Relaxed crystal structures

CsPd3Hg5 (P6/mmm), relaxed in r2SCAN:
{"group": "P6/mmm", "cell": {"a": 5.768, "c": 7.467}, "sites": [["Cs", "1a", 0, 0, 0], ["Pd", "3g", 0.5, 0, 0.5], ["Hg", "1b", 0, 0, 0.5], ["Hg", "4h", "1/3", "2/3", 0.1979]]}

Cs2Pd3Hg5 (R-3m), no spin, relaxed in r2SCAN:
{"group": "R-3m", "cell": {"a": 5.678, "c": 31.4}, "sites": [["Cs", "6c", 0, 0, 0.127], ["Pd", "9e", 0.5, 0, 0], ["Hg", "3a", 0, 0, 0], ["Hg", "6c", 0, 0, 0.2592], ["Hg", "6c", 0, 0, 0.4075]]}

Cs2Pd3Hg5 (R-3m), relaxed in r2SCAN:
{"group": "R-3m", "cell": {"a": 5.679, "c": 31.352}, "sites": [["Cs", "6c", 0, 0, 0.1271], ["Pd", "9e", 0.5, 0, 0], ["Hg", "3a", 0, 0, 0], ["Hg", "6c", 0, 0, 0.2591], ["Hg", "6c", 0, 0, 0.4076]]}

Cs2Pd3Hg4Tl (R-3m), relaxed in r2SCAN:
{"group": "R-3m", "cell": {"a": 5.651, "c": 32.081}, "sites": [["Cs", "6c", 0, 0, 0.1289], ["Pd", "9e", 0.5, 0, 0], ["Tl", "3a", 0, 0, 0], ["Hg", "6c", 0, 0, 0.2594], ["Hg", "6c", 0, 0, 0.4073]]}

Cs2Pd3Hg4Pb (R-3m), no spin, relaxed in r2SCAN:
{"group": "R-3m", "cell": {"a": 5.622, "c": 32.34}, "sites": [["Cs", "6c", 0, 0, 0.1303], ["Pd", "9e", 0.5, 0, 0], ["Pb", "3a", 0, 0, 0], ["Hg", "6c", 0, 0, 0.2586], ["Hg", "6c", 0, 0, 0.4078]]}

Cs2Pd3Hg4Bi (R-3m), no spin, relaxed in r2SCAN:
{"group": "R-3m", "cell": {"a": 5.657, "c": 31.985}, "sites": [["Cs", "6c", 0, 0, 0.1296], ["Pd", "9e", 0.5, 0, 0], ["Bi", "3a", 0, 0, 0], ["Hg", "6c", 0, 0, 0.2584], ["Hg", "6c", 0, 0, 0.4084]]}

Cs2Pd3Hg4Pb (R-3m), relaxed in r2SCAN:
{"group": "R-3m", "cell": {"a": 5.622, "c": 32.333}, "sites": [["Cs", "6c", 0, 0, 0.1303], ["Pd", "9e", 0.5, 0, 0], ["Pb", "3a", 0, 0, 0], ["Hg", "6c", 0, 0, 0.2586], ["Hg", "6c", 0, 0, 0.4079]]}
